Relaxed crystal structures

MoN (P-6m2), relaxed in r2SCAN:
{"group": "P-6m2", "cell": {"a": 2.855, "c": 14.193}, "sites": [["Mo", "1a", 0, 0, 0], ["Mo", "2g", 0, 0, 0.1996], ["Mo", "2g", 0, 0, 0.3997], ["N", "2h", "1/3", "2/3", 0.0968], ["N", "2i", "2/3", "1/3", 0.3054], ["N", "1f", "2/3", "1/3", 0.5]]}

Mo3N4 (Pnnm), relaxed in r2SCAN:
{"group": "Pnnm", "cell": {"a": 10.709, "b": 4.983, "c": 2.847}, "sites": [["Mo", "2a", 0, 0, 0], ["Mo", "4g", 0.2588, -0.0195, 0], ["N", "4g", 0.1303, 0.3031, 0], ["N", "4g", 0.3697, 0.3249, 0]]}

MoN (P-6m2), relaxed in r2SCAN:
{"group": "P-6m2", "cell": {"a": 2.843, "c": 19.974}, "sites": [["Mo", "1a", 0, 0, 0], ["Mo", "2g", 0, 0, 0.1429], ["Mo", "2g", 0, 0, 0.2858], ["Mo", "2g", 0, 0, 0.4294], ["N", "2h", "1/3", "2/3", 0.0684], ["N", "2i", "2/3", "1/3", 0.217], ["N", "2i", "2/3", "1/3", 0.3532], ["N", "1d", "1/3", "2/3", 0.5]]}

Mo5N4 (R-3m), relaxed in r2SCAN:
{"group": "R-3m", "cell": {"a": 2.861, "c": 40.599}, "sites": [["Mo", "3a", 0, 0, 0], ["Mo", "6c", 0, 0, 0.0699], ["Mo", "6c", 0, 0, 0.1394], ["N", "6c", 0, 0, 0.2968], ["N", "6c", 0, 0, 0.2292]]}

Mo7N8 (P2/m), relaxed in r2SCAN:
{"group": "P2/m", "cell": {"a": 4.935, "b": 2.841, "c": 11.139, "beta": 89.19}, "sites": [["Mo", "1a", 0, 0, 0], ["Mo", "1e", 0.5, 0.5, 0], ["Mo", "1c", 0, 0, 0.5], ["Mo", "2m", 0.9939, 0, 0.2524], ["Mo", "2n", 0.4883, 0.5, 0.2604], ["N", "2m", 0.3307, 0, 0.1335], ["N", "2n", 0.8279, 0.5, 0.1322], ["N", "2m", 0.3124, 0, 0.3695], ["N", "2n", 0.8262, 0.5, 0.3735]]}

Mo3N4 (Pnnm), relaxed in PBEsol:
{"group": "Pnnm", "cell": {"a": 10.673, "b": 4.968, "c": 2.8}, "sites": [["Mo", "2a", 0, 0, 0], ["Mo", "4g", 0.2584, -0.0215, 0], ["N", "4g", 0.1291, 0.3002, 0], ["N", "4g", 0.371, 0.3212, 0]]}

MoN (P-6m2), relaxed in r2SCAN:
{"group": "P-6m2", "cell": {"a": 2.851, "c": 25.582}, "sites": [["Mo", "1a", 0, 0, 0], ["Mo", "2g", 0, 0, 0.1113], ["Mo", "2g", 0, 0, 0.2223], ["Mo", "2g", 0, 0, 0.3331], ["Mo", "2g", 0, 0, 0.4443], ["N", "2h", "1/3", "2/3", 0.0533], ["N", "2i", "2/3", "1/3", 0.169], ["N", "2i", "2/3", "1/3", 0.2761], ["N", "2h", "1/3", "2/3", 0.3919], ["N", "1d", "1/3", "2/3", 0.5]]}

Mo3N2 (P63/mmc), relaxed in r2SCAN:
{"group": "P6_3/mmc", "cell": {"a": 2.834, "c": 16.198}, "sites": [["Mo", "2c", "1/3", "2/3", 0.25], ["Mo", "4f", "1/3", "2/3", 0.0744], ["N", "4e", 0, 0, 0.164]]}

Mo3N2 (R-3m), relaxed in PBEsol:
{"group": "R-3m", "cell": {"a": 2.836, "c": 23.709}, "sites": [["Mo", "3a", 0, 0, 0], ["Mo", "6c", 0, 0, 0.1177], ["N", "6c", 0, 0, 0.2724]]}

Mo7N6 (R-3m), relaxed in r2SCAN:
{"group": "R-3m", "cell": {"a": 2.848, "c": 58.044}, "sites": [["Mo", "3a", 0, 0, 0], ["Mo", "6c", 0, 0, 0.0491], ["Mo", "6c", 0, 0, 0.0981], ["Mo", "6c", 0, 0, 0.1466], ["N", "6c", 0, 0, 0.3588], ["N", "6c", 0, 0, 0.4059], ["N", "6c", 0, 0, 0.2102]]}
